Relaxed crystal structures

Hf4Al4C5 (P-6m2), relaxed in r2SCAN:
{"group": "P-6m2", "cell": {"a": 3.306, "c": 18.141}, "sites": [["Al", "1e", "2/3", "1/3", 0], ["Hf", "2h", "1/3", "2/3", 0.1264], ["C", "2g", 0, 0, 0.1943], ["Hf", "2i", "2/3", "1/3", 0.2662], ["C", "2h", "1/3", "2/3", 0.3502], ["Al", "2g", 0, 0, 0.3889], ["C", "1b", 0, 0, 0.5], ["Al", "1d", "1/3", "2/3", 0.5]]}

Hf5Al6C9 (R-3m), relaxed in r2SCAN:
{"group": "R-3m", "cell": {"a": 3.321, "c": 74.2}, "sites": [["Hf", "3a", 0, 0, 0], ["C", "6c", 0, 0, 0.3517], ["Hf", "6c", 0, 0, 0.2985], ["C", "6c", 0, 0, 0.0558], ["Al", "6c", 0, 0, 0.3985], ["C", "6c", 0, 0, 0.4256], ["Al", "6c", 0, 0, 0.0922], ["Al", "6c", 0, 0, 0.4527], ["C", "6c", 0, 0, 0.1288], ["Hf", "6c", 0, 0, 0.1839], ["C", "3b", 0, 0, 0.5]]}

Hf4Al3SiC7 (P3m1), relaxed in r2SCAN:
{"group": "P3m1", "cell": {"a": 3.287, "c": 18.863}, "sites": [["C", "1a", 0, 0, 0], ["Hf", "1b", "1/3", "2/3", 0.0694], ["C", "1c", "2/3", "1/3", 0.1433], ["Hf", "1a", 0, 0, 0.2093], ["C", "1b", "1/3", "2/3", 0.289], ["Al", "1c", "2/3", "1/3", 0.3299], ["C", "1c", "2/3", "1/3", 0.439], ["Si", "1b", "1/3", "2/3", 0.4632], ["Al", "1c", "2/3", "1/3", 0.5695], ["C", "1b", "1/3", "2/3", 0.5654], ["Al", "1b", "1/3", "2/3", 0.6733], ["C", "1c", "2/3", "1/3", 0.7073], ["Hf", "1a", 0, 0, 0.7926], ["C", "1b", "1/3", "2/3", 0.8562], ["Hf", "1c", "2/3", "1/3", 0.9307]]}

Hf3Al3C5 (R3m), relaxed in r2SCAN:
{"group": "R3m", "cell": {"a": 3.316, "c": 41.333}, "sites": [["Hf", "3a", 0, 0, 0], ["C", "3a", 0, 0, 0.3666], ["Hf", "3a", 0, 0, 0.729], ["C", "3a", 0, 0, 0.1013], ["Al", "3a", 0, 0, 0.4497], ["Al", "3a", 0, 0, 0.161], ["C", "3a", 0, 0, 0.4992], ["Al", "3a", 0, 0, 0.5486], ["C", "3a", 0, 0, 0.901], ["Hf", "3a", 0, 0, 0.2703], ["C", "3a", 0, 0, 0.634]]}

Hf5Al6C9 (P-3m1), relaxed in r2SCAN:
{"group": "P-3m1", "cell": {"a": 3.323, "c": 24.703}, "sites": [["Hf", "1a", 0, 0, 0], ["C", "2d", "1/3", "2/3", 0.0591], ["Al", "2d", "2/3", "1/3", 0.0888], ["C", "2d", "2/3", "1/3", 0.1696], ["Al", "2d", "1/3", "2/3", 0.1725], ["Al", "2d", "2/3", "1/3", 0.2515], ["C", "2d", "1/3", "2/3", 0.2782], ["Hf", "2c", 0, 0, 0.3425], ["C", "2d", "2/3", "1/3", 0.3907], ["Hf", "2d", "1/3", "2/3", 0.4476], ["C", "1b", 0, 0, 0.5]]}

LiHf4Al4C7 (P-3m1), relaxed in r2SCAN:
{"group": "P-3m1", "cell": {"a": 3.327, "c": 19.778}, "sites": [["C", "1a", 0, 0, 0], ["Hf", "2d", "1/3", "2/3", 0.0656], ["C", "2d", "2/3", "1/3", 0.1363], ["Hf", "2c", 0, 0, 0.1973], ["C", "2d", "1/3", "2/3", 0.276], ["Al", "2d", "2/3", "1/3", 0.3114], ["C", "2d", "2/3", "1/3", 0.415], ["Al", "2d", "1/3", "2/3", 0.4065], ["Li", "1b", 0, 0, 0.5]]}

NaHf4Al4C7 (P-3m1), relaxed in r2SCAN:
{"group": "P-3m1", "cell": {"a": 3.333, "c": 20.551}, "sites": [["C", "1a", 0, 0, 0], ["Hf", "2d", "1/3", "2/3", 0.0631], ["C", "2d", "2/3", "1/3", 0.1311], ["Hf", "2c", 0, 0, 0.1897], ["C", "2d", "1/3", "2/3", 0.2654], ["Al", "2d", "2/3", "1/3", 0.2994], ["C", "2d", "2/3", "1/3", 0.3989], ["Al", "2d", "1/3", "2/3", 0.3901], ["Na", "1b", 0, 0, 0.5]]}

MgHf4Al4C7 (P-3m1), relaxed in r2SCAN:
{"group": "P-3m1", "cell": {"a": 3.349, "c": 19.588}, "sites": [["C", "1a", 0, 0, 0], ["Hf", "2d", "1/3", "2/3", 0.0654], ["C", "2d", "2/3", "1/3", 0.1375], ["Hf", "2c", 0, 0, 0.1955], ["C", "2d", "1/3", "2/3", 0.2846], ["Al", "2d", "2/3", "1/3", 0.308], ["C", "2d", "2/3", "1/3", 0.4199], ["Al", "2d", "1/3", "2/3", 0.3963], ["Mg", "1b", 0, 0, 0.5]]}

Hf4ZrAl3C7 (P3m1), relaxed in r2SCAN:
{"group": "P3m1", "cell": {"a": 3.316, "c": 19.16}, "sites": [["Zr", "1a", 0, 0, 0], ["C", "1b", "1/3", "2/3", 0.0717], ["Hf", "1c", "2/3", "1/3", 0.138], ["C", "1a", 0, 0, 0.2122], ["Hf", "1b", "1/3", "2/3", 0.2739], ["C", "1c", "2/3", "1/3", 0.3581], ["Al", "1a", 0, 0, 0.3909], ["Al", "1c", "2/3", "1/3", 0.4874], ["C", "1a", 0, 0, 0.4974], ["Al", "1a", 0, 0, 0.6045], ["C", "1b", "1/3", "2/3", 0.6454], ["Hf", "1c", "2/3", "1/3", 0.7234], ["C", "1a", 0, 0, 0.788], ["Hf", "1b", "1/3", "2/3", 0.8613], ["C", "1c", "2/3", "1/3", 0.9278]]}

KHf4Al4C7 (P-3m1), relaxed in r2SCAN:
{"group": "P-3m1", "cell": {"a": 3.341, "c": 21.292}, "sites": [["C", "1a", 0, 0, 0], ["Hf", "2d", "1/3", "2/3", 0.0608], ["C", "2d", "2/3", "1/3", 0.1265], ["Hf", "2c", 0, 0, 0.1829], ["C", "2d", "1/3", "2/3", 0.2559], ["Al", "2d", "2/3", "1/3", 0.2887], ["C", "2d", "2/3", "1/3", 0.3847], ["Al", "2d", "1/3", "2/3", 0.3758], ["K", "1b", 0, 0, 0.5]]}

Hf4CuAl4C7 (R-3m), relaxed in r2SCAN:
{"group": "R-3m", "cell": {"a": 3.322, "c": 60.886}, "sites": [["C", "3a", 0, 0, 0], ["Hf", "6c", 0, 0, 0.3119], ["C", "6c", 0, 0, 0.3776], ["Hf", "6c", 0, 0, 0.0645], ["C", "6c", 0, 0, 0.244], ["Al", "6c", 0, 0, 0.4351], ["Al", "6c", 0, 0, 0.1978], ["C", "6c", 0, 0, 0.4678], ["Cu", "3b", 0, 0, 0.5]]}

NaHf5Al4C8 (R-3m), relaxed in r2SCAN:
{"group": "R-3m", "cell": {"a": 3.328, "c": 69.665}, "sites": [["Hf", "3a", 0, 0, 0], ["C", "6c", 0, 0, 0.3525], ["Hf", "6c", 0, 0, 0.2959], ["C", "6c", 0, 0, 0.0578], ["Hf", "6c", 0, 0, 0.4083], ["C", "6c", 0, 0, 0.236], ["Al", "6c", 0, 0, 0.1075], ["Al", "6c", 0, 0, 0.1991], ["C", "6c", 0, 0, 0.1368], ["Na", "3b", 0, 0, 0.5]]}

Hf4TiAl3C7 (P3m1), relaxed in r2SCAN:
{"group": "P3m1", "cell": {"a": 3.285, "c": 18.913}, "sites": [["Ti", "1a", 0, 0, 0], ["C", "1b", "1/3", "2/3", 0.0643], ["Hf", "1c", "2/3", "1/3", 0.1315], ["C", "1a", 0, 0, 0.2071], ["Hf", "1b", "1/3", "2/3", 0.2699], ["C", "1c", "2/3", "1/3", 0.3552], ["Al", "1a", 0, 0, 0.3893], ["Al", "1c", "2/3", "1/3", 0.488], ["C", "1a", 0, 0, 0.4977], ["Al", "1a", 0, 0, 0.6066], ["C", "1b", "1/3", "2/3", 0.6481], ["Hf", "1c", "2/3", "1/3", 0.7277], ["C", "1a", 0, 0, 0.7932], ["Hf", "1b", "1/3", "2/3", 0.8678], ["C", "1c", "2/3", "1/3", 0.9352]]}

Hf4ZrAl3C7 (P63/mmc), relaxed in r2SCAN:
{"group": "P6_3/mmc", "cell": {"a": 3.318, "c": 38.154}, "sites": [["Zr", "2a", 0, 0, 0], ["C", "4f", "1/3", "2/3", 0.0361], ["Hf", "4f", "1/3", "2/3", 0.5693], ["C", "4e", 0, 0, 0.1065], ["Hf", "4f", "1/3", "2/3", 0.1381], ["C", "4f", "1/3", "2/3", 0.6788], ["Al", "4e", 0, 0, 0.1972], ["C", "2b", 0, 0, 0.25], ["Al", "2d", "1/3", "2/3", 0.75]]}
